Relaxed point defects in AlFe3 (Pm-3m)

Each is one defect in a periodic cell, named by the atoms that it adds and removes. Nearby atoms may have rearranged, and its site needn't be the most stable one. Unless it was free, the lattice is the bulk crystal's, which may come from another functional.

One interstitial H atom (Al2Fe6H, net moment 14.5 μB), relaxed in r2SCAN with the lattice free:
9
Lattice="-3.6671 -3.6671 0 0 3.6671 -3.6671 0 -3.6671 -3.6671" pbc="T T T"
H -1.814 -1.811 -5.501
Al -3.647 -7.312 -3.667
Al -3.647 -3.645 -3.667
Fe -1.814 -1.811 -3.637
Fe -1.814 -3.615 -1.834
Fe -3.617 -1.811 -1.834
Fe -0.01 -1.811 -1.834
Fe -1.814 -0.008 -1.834
Fe -1.814 -1.811 -0.031
